Relaxed point defects in PrTa3O9 (P21/m)

Each is one defect in a periodic cell, named by the atoms that it adds and removes. Nearby atoms may have rearranged, and its site needn't be the most stable one. Unless it was free, the lattice is the bulk crystal's, which may come from another functional.

O in place of one Pr atom (O73Pr7Ta24, charge -1), loosely relaxed in r2SCAN:
104
Lattice="6.131 -7.6936 6.2588 6.131 7.6936 6.2588 -6.9807 -7.6936 6.2392" pbc="T T T"
Ta 3.056 -3.828 3.128
Ta 3.019 0.025 3.153
O 3.07 1.921 3.261
Pr -0.557 -1.892 3.36
O 1.174 -3.605 3.622
O 1.197 -0.253 3.633
O -3.347 -3.969 5.112
O 3.184 -3.896 5.136
O -0.826 -3.558 5.164
O 3.215 -0.016 5.155
O 3.215 3.859 5.156
O 1.018 -5.772 5.295
O 1.183 -1.94 5.741
Ta 1.129 -3.841 5.817
Ta 1.129 0.004 5.78
Ta -2.006 -7.687 6.7
Ta 4.447 -7.653 6.731
O 4.237 -5.77 6.663
Ta -2.006 -3.856 6.701
Ta 4.448 -3.885 6.73
Ta 4.546 -0.013 6.685
O 4.446 1.922 6.745
Ta 4.547 3.859 6.684
O -2.124 -5.772 6.762
O -1.92 -1.918 7.154
O 4.74 -1.924 7.214
O 4.74 5.768 7.215
O -0.059 -7.354 7.334
O 6.472 -6.967 7.276
O 6.471 -4.574 7.274
O -0.058 -4.19 7.335
O 6.517 0.32 7.334
O 6.517 3.525 7.334
O 2.431 -7.846 7.401
O -4.138 -7.713 7.391
O 2.43 -3.696 7.401
O 2.472 -0.173 7.398
O -0.056 0.232 7.351
O 6.721 -5.771 8.076
O -2.02 -7.543 8.807
O 4.484 -7.502 8.783
O -2.02 -4 8.807
O 4.482 -4.039 8.781
O 4.521 0.244 8.873
O 4.522 3.6 8.875
Pr -0.364 -5.772 9.191
O 2.178 -5.771 9.202
O 2.231 1.922 9.194
Pr 6.273 1.921 9.167
Ta 2.656 -0.017 9.333
O 8.797 1.921 9.263
Ta 2.657 3.86 9.332
Ta 2.669 -7.666 9.399
Ta 2.667 -3.878 9.398
Ta 9.15 -3.876 9.411
Ta 9.186 -0.023 9.387
O -3.489 -9.623 9.512
Pr -0.996 -9.626 9.606
O 3.053 -9.618 9.587
Pr 5.575 -1.958 9.618
Pr -0.997 -1.916 9.607
O 3.053 -1.926 9.588
O 0.769 -11.302 9.918
O 0.765 -7.961 9.907
O 0.763 -3.583 9.907
O 7.328 -3.598 9.891
O 0.768 -0.243 9.918
O 7.304 -0.245 9.881
O -1.232 -7.985 11.398
O 5.301 -7.994 11.42
O 2.787 -7.538 11.38
O 2.785 -4.007 11.38
O -1.233 -3.56 11.398
O 5.301 -3.552 11.42
O 5.305 -0.294 11.423
O 9.315 0.044 11.395
O 2.783 0.12 11.371
O 0.629 -13.465 11.464
O -1.196 -11.228 11.556
O 0.584 -5.772 11.565
O 7.332 -5.773 11.804
Ta 0.809 -11.568 12.011
Ta 7.26 -3.856 12.039
O 7.313 -1.911 11.999
Ta 0.808 0.026 12.012
O 0.808 -9.639 12.069
Ta 0.73 -7.701 12.062
Ta 0.73 -3.84 12.062
O 0.806 -1.905 12.067
Ta 7.26 -0.01 12.076
Ta 4.127 -7.693 12.944
Ta 4.127 -3.852 12.943
O 4.082 -5.772 13.082
O 4.212 -1.932 13.413
O 1.994 -11.526 13.648
O 2.069 -7.791 13.64
O 6.074 -4.082 13.61
O 2.069 -3.752 13.64
O 8.602 -3.675 13.657
O 4.1 -7.454 15.171
O 4.1 -4.088 15.171
Pr 5.836 -5.772 15.355
O 2.641 -9.615 15.771
O 4.936 -8.009 17.819

O in place of one Pr atom (O73Pr7Ta24, charge -3), loosely relaxed in r2SCAN:
104
Lattice="6.131 -7.6936 6.2588 6.131 7.6936 6.2588 -6.9807 -7.6936 6.2392" pbc="T T T"
O 0.471 -0.329 1.276
O 1.229 0.909 1.631
Ta 2.862 0.084 2.965
Ta 3.051 -3.773 3.14
O 2.982 1.951 3.153
Pr -0.574 -1.868 3.287
O 1.16 -3.58 3.648
O 1.213 -0.406 3.799
O 3.199 -4.001 5.116
O -3.355 -3.943 5.13
O 3.211 0.057 5.103
O 0.953 -5.788 5.247
O -0.831 -3.514 5.175
O 3.226 3.802 5.159
Ta 1.137 -3.85 5.812
Ta 1.16 0 5.797
O 1.225 -1.967 5.915
Ta 4.494 0.007 6.622
Ta -1.991 -7.717 6.688
Ta 4.445 -7.659 6.728
O 4.663 -5.778 6.708
Ta -2.01 -3.852 6.701
Ta 4.55 -3.862 6.725
Ta 4.515 3.854 6.693
O -2.136 -5.783 6.754
O 4.485 1.932 6.786
O 4.587 -1.889 7.123
O 4.636 5.776 7.148
O -1.892 -1.916 7.191
O -3.92 -8.126 7.287
O -0.057 -7.35 7.329
O -0.055 -4.236 7.321
O 6.5 0.271 7.333
O 6.515 3.601 7.35
O 2.447 -7.746 7.376
O 2.481 -3.831 7.37
O 6.488 -3.783 7.375
O 2.467 -0.09 7.396
O -0.071 0.284 7.362
O -2.088 -7.505 8.808
O 4.465 -7.469 8.787
O -2.012 -3.996 8.832
O 4.474 -4.041 8.826
O 4.511 0.241 8.88
O 4.508 3.625 8.873
Pr 6.251 1.931 9.133
Pr -0.391 -5.773 9.187
O 2.159 -5.769 9.231
O 2.211 1.94 9.228
O 8.747 1.937 9.197
Ta 2.618 -11.522 9.404
Ta 2.659 -7.653 9.407
Ta 2.655 -3.88 9.37
Ta 9.151 -3.824 9.397
Ta 2.645 0.002 9.363
Ta 9.175 0.027 9.372
O -3.53 -9.602 9.527
O 3.028 -9.598 9.549
Pr 5.59 -2.009 9.502
O 3.004 -1.915 9.53
Pr -1.033 -9.587 9.583
Pr -0.984 -1.889 9.652
O 0.741 -11.279 9.878
O 0.745 -7.927 9.873
O 0.739 -3.605 9.867
O 7.307 -0.271 9.877
O 0.753 -0.181 9.934
O 7.362 -3.542 9.961
O -1.264 -11.266 11.381
O 5.304 -8.042 11.44
O -1.235 -7.94 11.371
O 2.783 -7.539 11.372
O 2.786 -3.968 11.36
O -1.249 -3.562 11.404
O 5.322 -3.509 11.426
O 5.307 -0.377 11.411
O 2.782 0.173 11.363
O 9.317 0.153 11.389
O 0.554 -13.43 11.617
O 0.578 -5.751 11.58
O 7.318 -5.779 11.773
O 0.818 -9.585 11.95
O 0.775 -1.908 11.884
Ta 0.67 -11.492 12.104
Ta 0.717 -7.673 12.054
Ta 7.27 -3.871 12.065
Ta 0.727 -3.805 12.052
O 7.384 -1.909 12.076
Ta 0.781 0.041 12.104
Ta 7.249 -0.018 12.061
Ta 4.147 -7.693 12.947
Ta 4.131 -3.851 12.931
O 4.029 -5.772 13.021
O 4.367 -1.962 13.459
O 2.058 -7.819 13.633
O 6.07 -4.175 13.599
O 2.059 -3.683 13.617
O 2.043 -11.44 13.662
O 8.6 -3.719 13.671
O 4.065 -4.094 15.118
O 4.085 -7.429 15.153
Pr 5.821 -5.75 15.438
O 2.66 -9.582 15.824
O 4.919 -7.877 17.769

O in place of one Pr atom (O73Pr7Ta24, charge -5), loosely relaxed in r2SCAN:
104
Lattice="6.131 -7.6936 6.2588 6.131 7.6936 6.2588 -6.9807 -7.6936 6.2392" pbc="T T T"
O 0.331 -0.106 1.136
O 2.058 1.921 2.604
Ta 3.026 -3.77 3.114
Pr -0.512 -1.776 3.219
Ta 3.038 0.347 3.159
Ta 3.037 3.496 3.158
O 1.133 -3.571 3.621
O 1.278 -0.313 3.769
O 3.167 -3.974 5.103
O -3.365 -3.946 5.119
O -0.842 -3.471 5.141
O 0.926 -5.772 5.23
O 3.191 -0.03 5.184
O 3.191 3.873 5.183
Ta 1.098 -3.842 5.785
Ta 1.139 -0.004 5.785
O 1.203 -1.955 5.899
Ta -2.04 -7.714 6.67
Ta 4.513 -7.673 6.709
O 4.591 -5.771 6.662
Ta 4.513 -3.87 6.709
Ta -2.039 -3.829 6.67
Ta 4.494 -0.007 6.681
Ta 4.494 3.85 6.681
O -2.134 -5.772 6.761
O 4.449 1.922 6.801
O -1.908 -1.888 7.123
O 4.556 -1.909 7.146
O 4.556 5.753 7.145
O -0.077 -7.325 7.299
O -0.078 -4.219 7.298
O -0.111 0.305 7.328
O 6.493 0.262 7.321
O 6.493 3.583 7.321
O -4.072 -7.77 7.388
O 2.448 -7.721 7.351
O 2.447 -3.822 7.351
O 6.462 -3.743 7.394
O 2.434 -0.095 7.427
O -2.036 -7.64 8.731
O -2.036 -3.904 8.731
O 4.436 -7.457 8.808
O 4.436 -4.086 8.807
O 4.509 0.209 8.869
O 4.509 3.635 8.869
Pr 6.264 1.922 9.12
Pr -0.534 -5.772 9.201
O 2.107 -5.772 9.222
O 8.712 1.922 9.186
Ta 2.613 -7.652 9.341
Ta 2.614 -3.892 9.341
O 2.227 1.922 9.276
Ta 2.627 -11.52 9.394
Ta 9.156 -0.08 9.374
Ta 2.627 -0.023 9.395
O -3.55 -9.612 9.487
O 3.001 -9.599 9.524
Pr 5.618 -2.073 9.476
O 3.003 -1.944 9.526
Pr -1.052 -9.654 9.575
Pr -1.053 -1.891 9.574
O 0.733 -11.33 9.89
O 0.703 -7.95 9.861
O 0.704 -3.593 9.861
O 7.263 -0.278 9.879
O 0.733 -0.214 9.889
O -2.881 -5.772 10.05
O 7.408 -3.538 10.026
O 2.757 -7.545 11.329
O 2.757 -3.999 11.329
O -1.278 -11.306 11.385
O -1.267 -8.006 11.389
O 5.301 -8.025 11.397
O -1.266 -3.538 11.388
O 5.301 -3.519 11.395
O 5.288 -0.379 11.401
O 2.765 0.097 11.378
O 9.299 0.123 11.361
O 0.534 -5.771 11.558
O 0.532 -13.465 11.7
O 7.373 -5.772 11.811
O 0.812 -9.617 11.934
O 0.812 -1.926 11.933
Ta 0.702 -7.705 12.023
Ta 0.703 -3.838 12.023
Ta 7.271 -3.847 12.042
Ta 7.228 -0.008 12.044
Ta 0.674 -11.522 12.143
Ta 0.674 -0.02 12.144
O 7.334 -1.895 12.158
Ta 4.102 -7.683 12.899
Ta 4.103 -3.86 12.898
O 3.993 -5.772 12.976
O 4.225 -1.962 13.382
O 2.059 -11.469 13.646
O 2.032 -7.812 13.586
O 6.021 -4.156 13.585
O 2.033 -3.731 13.586
O 8.565 -3.756 13.685
O 4.046 -7.426 15.099
O 4.047 -4.117 15.099
Pr 5.814 -5.771 15.423
O 2.58 -9.625 15.744
O 4.854 -7.932 17.645

O in place of one Pr atom (O73Pr7Ta24, charge -2, atomic moments summing to 0.9 μB), loosely relaxed in r2SCAN:
104
Lattice="6.131 -7.6936 6.2588 6.131 7.6936 6.2588 -6.9807 -7.6936 6.2392" pbc="T T T"
O 0.492 -0.155 1.312
O 1.186 0.976 1.676
Ta 3.054 -3.783 3.143
Ta 2.953 0.082 3.105
O 3.024 1.952 3.218
Pr -0.573 -1.875 3.302
O 1.165 -3.574 3.646
O 1.223 -0.388 3.798
O 3.198 -4.003 5.112
O -3.359 -3.947 5.135
O 3.237 0.04 5.123
O 0.954 -5.784 5.249
O -0.828 -3.51 5.174
O 3.222 3.83 5.168
Ta 1.139 -3.85 5.816
Ta 1.142 -0.007 5.807
O 1.231 -1.965 5.906
Ta 4.541 0.002 6.643
Ta -1.997 -7.696 6.686
Ta 4.407 -7.665 6.694
O 4.655 -5.79 6.68
Ta 4.554 -3.872 6.723
Ta -2.012 -3.846 6.699
Ta 4.516 3.856 6.697
O -2.142 -5.776 6.756
O 4.479 1.929 6.773
O 4.61 -1.898 7.138
O -1.9 -1.915 7.19
O 4.681 5.786 7.157
O -4.022 -7.893 7.333
O -0.073 -7.359 7.324
O -0.054 -4.233 7.321
O 6.515 0.284 7.328
O 6.513 3.572 7.348
O 2.432 -7.76 7.369
O 2.486 -3.825 7.372
O 6.489 -3.836 7.373
O 2.479 -0.095 7.39
O -0.075 0.273 7.363
O -2.057 -7.521 8.824
O 4.458 -7.472 8.757
O 4.474 -4.057 8.825
O -2.013 -3.996 8.826
O 4.531 0.234 8.87
O 4.511 3.624 8.872
Pr 6.257 1.938 9.143
Pr -0.38 -5.764 9.184
O 2.158 -5.771 9.227
O 2.221 1.928 9.238
O 8.747 1.933 9.196
Ta 2.675 0 9.328
Ta 2.624 -11.522 9.408
Ta 2.658 -7.653 9.402
Ta 2.656 -3.878 9.369
Ta 9.15 -3.819 9.4
O -3.502 -9.609 9.529
Pr 5.599 -2.022 9.519
O 3.023 -1.919 9.528
Pr -1.005 -9.61 9.564
O 3.039 -9.6 9.555
Pr -1.001 -1.911 9.623
O 0.745 -11.295 9.877
O 0.751 -7.934 9.868
O 0.742 -3.596 9.881
O 7.298 -0.269 9.869
O 0.758 -0.211 9.92
O 7.35 -3.585 9.962
O 2.77 0.134 11.347
O -1.259 -11.256 11.381
O -1.224 -7.965 11.372
O 5.3 -8.04 11.436
O 2.782 -7.535 11.367
O 2.777 -3.983 11.361
O -1.244 -3.562 11.407
O 5.312 -3.5 11.43
O 5.294 -0.353 11.405
O 9.294 0.146 11.379
O 0.539 -13.448 11.599
O 0.577 -5.762 11.568
O 7.32 -5.782 11.793
O 0.783 -1.913 11.947
O 0.826 -9.599 11.954
Ta 0.726 -7.692 12.042
Ta 0.786 0.006 11.978
Ta 7.232 -0.016 12.047
Ta 0.67 -11.507 12.099
Ta 7.271 -3.866 12.067
Ta 0.721 -3.842 12.056
O 7.369 -1.906 12.05
Ta 4.138 -7.693 12.945
Ta 4.114 -3.852 12.925
O 4.04 -5.773 13.027
O 4.252 -1.937 13.434
O 2.063 -7.822 13.624
O 6.059 -4.133 13.603
O 2.049 -3.703 13.622
O 2.036 -11.458 13.67
O 8.601 -3.711 13.679
O 4.067 -4.094 15.11
O 4.08 -7.433 15.154
Pr 5.814 -5.747 15.413
Ta 2.186 -7.668 15.593
O 2.645 -9.585 15.816
O 4.911 -7.915 17.755

O in place of one Pr atom (O73Pr7Ta24, charge -4, atomic moments summing to 0.9 μB), loosely relaxed in r2SCAN:
104
Lattice="6.131 -7.6936 6.2588 6.131 7.6936 6.2588 -6.9807 -7.6936 6.2392" pbc="T T T"
O 0.332 -0.11 1.132
O 2.075 1.921 2.571
Ta 3.023 -3.773 3.115
Pr -0.527 -1.792 3.22
Ta 3.026 0.292 3.155
Ta 3.025 3.552 3.154
O 1.134 -3.575 3.619
O 1.264 -0.297 3.757
O 3.17 -3.969 5.101
O -3.366 -3.942 5.119
O -0.837 -3.472 5.14
O 0.936 -5.772 5.24
O 3.191 0.001 5.173
O 3.19 3.843 5.173
Ta 1.107 -3.841 5.785
Ta 1.124 0.003 5.804
O 1.219 -1.946 5.865
Ta -2.033 -7.712 6.66
Ta 4.514 -7.673 6.71
O -2.127 -5.772 6.75
O 4.587 -5.772 6.662
Ta 4.515 -3.87 6.71
Ta -2.032 -3.832 6.66
Ta 4.504 -0.006 6.689
Ta 4.504 3.85 6.688
O 4.437 1.922 6.798
O -1.907 -1.899 7.138
O 4.553 -1.906 7.141
O 4.553 5.749 7.141
O -0.075 -7.335 7.299
O -0.075 -4.209 7.299
O -0.111 0.308 7.337
O 6.491 0.267 7.324
O 6.491 3.578 7.324
O -4.074 -7.759 7.388
O 2.448 -7.733 7.352
O 2.448 -3.809 7.351
O 6.463 -3.739 7.391
O 2.432 -0.095 7.422
O -2.041 -7.599 8.744
O -2.041 -3.945 8.743
O 4.442 -7.459 8.807
O 4.442 -4.084 8.807
O 4.506 0.211 8.868
O 4.506 3.634 8.868
Pr 6.263 1.922 9.127
Pr -0.454 -5.772 9.188
O 2.113 -5.772 9.21
O 8.72 1.922 9.19
Ta 2.624 -7.656 9.347
Ta 2.624 -3.887 9.347
O 2.219 1.922 9.275
Ta 2.623 -11.523 9.392
Ta 9.153 -0.076 9.374
Ta 2.623 -0.021 9.393
O -3.559 -9.597 9.486
O 3.004 -9.601 9.526
Pr 5.604 -2.059 9.478
O 3.005 -1.942 9.527
Pr -1.047 -9.646 9.582
Pr -1.047 -1.898 9.582
O 0.73 -11.326 9.891
O 0.708 -7.947 9.863
O 0.708 -3.596 9.863
O 7.264 -0.274 9.878
O 0.73 -0.218 9.89
O 7.394 -3.555 10.015
O -2.922 -5.771 10.055
O 2.759 -7.545 11.333
O 2.759 -3.999 11.333
O -1.278 -11.306 11.382
O -1.268 -7.999 11.39
O 5.3 -8.031 11.408
O -1.268 -3.544 11.389
O 5.3 -3.514 11.407
O 5.293 -0.379 11.399
O 2.765 0.093 11.378
O 9.301 0.119 11.36
O 0.539 -5.771 11.556
O 0.532 -13.465 11.698
O 7.359 -5.772 11.791
O 0.811 -9.614 11.935
O 0.811 -1.929 11.935
Ta 0.705 -7.703 12.025
Ta 0.705 -3.84 12.025
Ta 7.238 -0.01 12.044
Ta 0.668 -11.52 12.133
Ta 7.254 -3.854 12.062
O 7.349 -1.905 12.123
Ta 0.667 -0.024 12.133
Ta 4.096 -7.685 12.908
Ta 4.097 -3.859 12.908
O 3.995 -5.772 12.984
O 4.224 -1.952 13.398
O 2.057 -11.479 13.647
O 2.031 -7.816 13.59
O 6.02 -4.158 13.596
O 2.032 -3.728 13.59
O 8.563 -3.755 13.68
O 4.045 -7.439 15.101
O 4.045 -4.105 15.101
Pr 5.801 -5.772 15.442
O 2.571 -9.64 15.743
O 4.853 -7.931 17.641

O in place of one Ta atom (O73Pr8Ta23, charge +1), loosely relaxed in r2SCAN:
104
Lattice="6.131 -7.6936 6.2588 6.131 7.6936 6.2588 -6.9807 -7.6936 6.2392" pbc="T T T"
O 0.299 0.197 0.903
O 2.623 1.895 2.931
Ta -3.464 -3.834 3.116
Pr -0.545 -1.964 3.301
O 1.197 -3.628 3.586
O 1.14 -0.222 3.637
O -3.365 -3.965 5.11
O 3.198 -3.921 5.116
O -0.8 -3.612 5.105
O 3.233 0.063 5.066
O 3.21 3.763 5.111
O 1.028 -5.77 5.321
O 1.07 -1.892 5.679
Ta 1.31 0.001 5.743
Ta 1.132 -3.864 5.823
Ta -1.998 -7.602 6.641
Ta 4.551 3.842 6.647
Ta -1.996 -3.765 6.666
Ta 4.548 -3.835 6.662
Ta 4.61 0.022 6.671
O 4.392 1.925 6.73
Ta 4.343 -7.681 6.753
O -2.107 -5.783 6.755
O 4.447 -5.764 6.767
O 4.68 5.78 7.124
O 4.702 -1.918 7.165
O -4.084 -7.83 7.319
O -0.018 -4.206 7.331
O 6.51 -4.141 7.329
O -1.745 -2.065 7.264
O 6.474 0.377 7.35
O 6.505 3.533 7.332
O -0.079 -7.412 7.364
O 2.483 -3.672 7.378
O 2.451 -0.136 7.367
O 0.006 0.315 7.357
O 2.436 -7.836 7.467
O -2.066 -7.48 8.845
O 4.526 -4.076 8.84
O 4.529 3.611 8.829
O 4.513 -7.475 8.859
O -2.046 -4.183 8.881
O 4.511 0.235 8.856
Pr 6.242 -5.76 9.127
Pr -0.293 -5.806 9.18
O 2.242 -5.773 9.197
O 2.242 1.932 9.205
Pr 6.246 1.919 9.202
Ta -3.919 -7.719 9.294
Ta -3.895 -3.869 9.349
O 8.872 1.891 9.273
Ta 2.651 -3.88 9.362
Ta 9.146 -0.082 9.374
Ta 2.654 -0.009 9.366
Ta 9.189 3.802 9.383
O -3.514 -9.634 9.468
Pr -0.918 -2.018 9.467
Pr -0.978 -9.608 9.612
O 3.136 -9.62 9.623
Ta 2.654 -7.692 9.569
O 3.053 -1.925 9.558
Pr 5.575 -1.942 9.602
O 0.778 -11.265 9.864
O 0.757 -7.976 9.86
O 0.782 -3.641 9.888
O 7.328 -3.617 9.892
O 7.334 -0.262 9.911
O 0.75 -0.218 9.878
O 2.789 0.135 11.336
O -1.245 -11.297 11.358
O -1.214 -7.955 11.394
O 2.664 -7.459 11.414
O 5.383 -7.458 11.411
O 2.818 -4.03 11.377
O -1.237 -3.585 11.374
O 5.326 -3.639 11.383
O 5.316 -0.242 11.388
O 9.218 0.06 11.483
O 0.585 -13.462 11.563
O 0.551 -5.766 11.566
O 7.307 -5.756 11.613
O 0.697 -1.911 11.929
O 0.738 -9.617 11.988
O 7.267 -1.926 11.999
Ta 0.775 -0.01 12.015
Ta 0.747 -11.525 12.068
Ta 0.793 -7.699 12.112
Ta 0.723 -3.875 12.054
Ta 7.315 -3.85 12.066
Ta 7.269 -0.018 12.127
O 4.758 -7.273 12.838
Ta 4.149 -3.771 12.928
O 4.18 -6.11 13.139
O 4.255 -1.963 13.345
O 2.052 -11.397 13.639
O 6.071 -4.202 13.561
O 2.068 -3.785 13.608
O 8.604 -3.676 13.652
O 1.901 -7.879 13.781
O 4.098 -4.11 15.019
Pr 5.881 -5.67 15.484
O 2.719 -9.64 15.805
O 4.211 -7.388 16.114
O 4.682 -7.879 17.44

O in place of one Ta atom (O73Pr8Ta23, charge -1), loosely relaxed in r2SCAN:
104
Lattice="6.131 -7.6936 6.2588 6.131 7.6936 6.2588 -6.9807 -7.6936 6.2392" pbc="T T T"
O 0.393 0.315 1.131
O 2.635 1.897 2.965
Ta -3.496 -3.858 3.128
Pr -0.591 -1.945 3.372
O 1.178 -3.578 3.604
O 1.169 -0.251 3.68
O -3.367 -3.967 5.12
O 3.198 -3.941 5.117
O -0.806 -3.635 5.118
O 3.242 0.065 5.095
O 3.218 3.793 5.135
O 1.052 -5.751 5.332
O 1.063 -1.892 5.731
Ta 1.14 -3.855 5.831
Ta 1.33 0.001 5.774
Ta -1.974 -7.616 6.648
Ta 4.495 -7.708 6.713
Ta 4.541 -3.857 6.694
Ta -2 -3.771 6.681
Ta 4.598 0.022 6.696
O 4.373 1.937 6.724
Ta 4.555 3.85 6.688
O -2.105 -5.789 6.796
O 4.477 -5.773 6.77
O -1.755 -2.062 7.23
O 4.706 -1.923 7.174
O -0.046 -7.386 7.301
O -0.017 -4.204 7.333
O 0.069 0.413 7.348
O 6.45 0.4 7.335
O 6.51 3.489 7.338
O 4.708 5.758 7.256
O -4.058 -7.846 7.363
O 2.49 -7.841 7.383
O 6.51 -4.119 7.364
O 2.492 -3.667 7.381
O 2.466 -0.149 7.394
O -2.039 -7.495 8.862
O 4.501 -7.471 8.887
O -2.044 -4.146 8.913
O 4.513 -4.086 8.859
O 4.499 0.238 8.86
O 4.511 3.599 8.858
Pr -0.298 -5.799 9.131
O 2.203 -5.761 9.155
Pr 6.233 -5.767 9.202
O 2.226 1.914 9.224
Pr 6.242 1.903 9.234
O 8.732 1.932 9.236
Ta -3.912 -7.711 9.293
Ta -3.895 -3.851 9.372
Ta 2.63 -3.868 9.384
Ta 2.641 -0.016 9.429
Ta 9.159 3.806 9.382
O -3.509 -9.639 9.492
Ta 2.619 -7.702 9.471
Pr -1.006 -1.883 9.493
Pr -0.994 -9.631 9.648
O 3.079 -9.633 9.601
O 3.074 -1.931 9.578
Pr 5.61 -1.915 9.599
O 0.713 -7.984 9.793
O 0.756 -11.295 9.874
O 0.764 -3.591 9.89
O 7.323 -3.625 9.923
O 0.744 -0.252 9.873
O 7.331 -0.229 9.957
O 2.626 -7.488 11.323
O -1.251 -11.335 11.381
O -1.231 -7.987 11.406
O 5.411 -7.525 11.399
O 2.818 -4.057 11.373
O 5.327 -3.584 11.406
O -1.233 -3.487 11.425
O 5.302 -0.266 11.381
O 2.771 0.14 11.367
O 9.345 0.072 11.403
O 0.523 -5.769 11.519
O 0.59 -13.475 11.599
O 7.299 -5.752 11.594
O 0.723 -9.633 11.948
O 0.872 -1.945 12.032
O 7.288 -1.936 12.026
Ta 0.737 -11.536 12.088
Ta 0.768 -7.695 12.067
Ta 0.711 -3.865 12.056
Ta 7.301 -3.854 12.085
Ta 0.677 -0.036 12.092
Ta 7.349 -0.019 12.057
O 4.736 -7.206 12.748
O 4.166 -6.042 12.741
Ta 4.144 -3.776 12.946
O 4.268 -1.97 13.382
O 2.051 -11.415 13.65
O 6.042 -4.268 13.571
O 2.084 -3.808 13.607
O 1.845 -7.879 13.693
O 8.587 -3.694 13.666
O 4.073 -4.141 15.035
O 4.088 -7.324 15.371
Ta 2.274 -7.708 15.507
Pr 5.819 -5.755 15.547
O 2.641 -9.634 15.765
O 4.909 -8.081 17.74

O in place of one Ta atom (O73Pr8Ta23, charge -3), loosely relaxed in r2SCAN:
104
Lattice="6.131 -7.6936 6.2588 6.131 7.6936 6.2588 -6.9807 -7.6936 6.2392" pbc="T T T"
O 0.376 0.364 1.118
O 2.597 1.91 2.952
Pr -0.606 -1.889 3.47
O 1.151 -3.574 3.612
O 1.149 -0.225 3.695
O -3.365 -3.967 5.14
O 3.201 -3.917 5.097
O -0.823 -3.643 5.133
O 3.272 0.144 5.051
O 3.212 3.808 5.143
O 1.05 -5.744 5.336
O 1.034 -1.868 5.716
Ta 1.136 -3.828 5.82
Ta 1.39 0.037 5.891
Ta -2.046 -7.683 6.565
Ta 4.518 -7.703 6.717
Ta -2.012 -3.808 6.706
Ta 4.553 -3.848 6.686
Ta 4.669 0.001 6.665
O 4.372 1.923 6.72
Ta 4.547 3.85 6.719
O -2.089 -5.821 6.799
O 4.436 -5.766 6.752
O 4.911 -1.971 7.216
O 2.807 -0.541 7.228
O -4.079 -7.825 7.343
O -0.07 -7.448 7.283
O -0.005 -4.218 7.329
O 6.511 -4.215 7.35
O 2.498 -3.625 7.345
O -1.735 -2.103 7.274
O 6.486 0.427 7.328
O 6.493 3.452 7.339
O 4.715 5.761 7.291
O 2.482 -7.845 7.386
O 0.817 0.456 7.699
O 4.443 0.24 8.841
O -2.075 -7.513 8.852
O 4.497 -7.451 8.906
O -2.065 -4.178 8.928
O 4.474 -4.088 8.866
O 4.52 3.622 8.88
Pr -0.325 -5.838 9.09
O 2.156 -5.741 9.1
Ta 2.453 0.006 9.126
O 8.704 1.929 9.244
Ta -3.954 -7.702 9.3
Pr 6.214 -5.765 9.261
O 2.306 1.936 9.269
Pr 6.194 1.883 9.254
Ta 2.649 -11.503 9.417
Ta 2.6 -7.644 9.444
Ta 2.587 -3.813 9.362
Ta 9.187 -3.849 9.402
Ta 9.14 3.807 9.36
Pr -1.003 -9.654 9.515
O -3.556 -9.637 9.462
Pr -1.045 -1.899 9.532
O 2.975 -1.91 9.513
O 3.079 -9.602 9.641
Pr 5.534 -1.892 9.624
O 0.714 -8.026 9.765
O 0.761 -11.308 9.883
O 0.709 -3.596 9.879
O 7.303 -3.604 9.907
O 7.319 -0.237 9.942
O 0.702 -0.285 10.006
O 2.595 -7.375 11.292
O 2.763 -3.998 11.328
O 5.305 -0.229 11.34
O 2.745 0.079 11.296
O -1.244 -11.282 11.382
O -1.195 -8.059 11.378
O 5.326 -3.639 11.392
O -1.263 -3.486 11.441
O 9.335 0.074 11.4
O 0.567 -13.474 11.549
O 0.467 -5.779 11.481
O 5.45 -7.488 11.589
O 7.328 -5.732 11.658
O 0.788 -9.641 11.981
Ta 0.683 -3.886 12.043
O 7.289 -1.92 12.006
Ta 0.72 -11.558 12.083
Ta 0.794 -7.708 12.053
Ta 7.285 -3.828 12.104
O 0.817 -1.97 12.097
Ta 0.712 -0.04 12.069
Ta 7.334 -0.004 12.051
O 4.62 -7.23 12.755
O 4.239 -5.841 12.803
Ta 4.113 -3.913 12.916
O 4.219 -1.99 13.322
O 6.087 -4.078 13.63
O 2.057 -3.85 13.595
O 2.045 -11.438 13.656
O 1.858 -7.861 13.69
O 8.613 -3.684 13.684
O 4.052 -4.14 15.063
O 4.089 -7.324 15.413
Pr 5.823 -5.771 15.436
Ta 2.265 -7.695 15.511
O 2.621 -9.632 15.756
O 4.884 -8.112 17.763
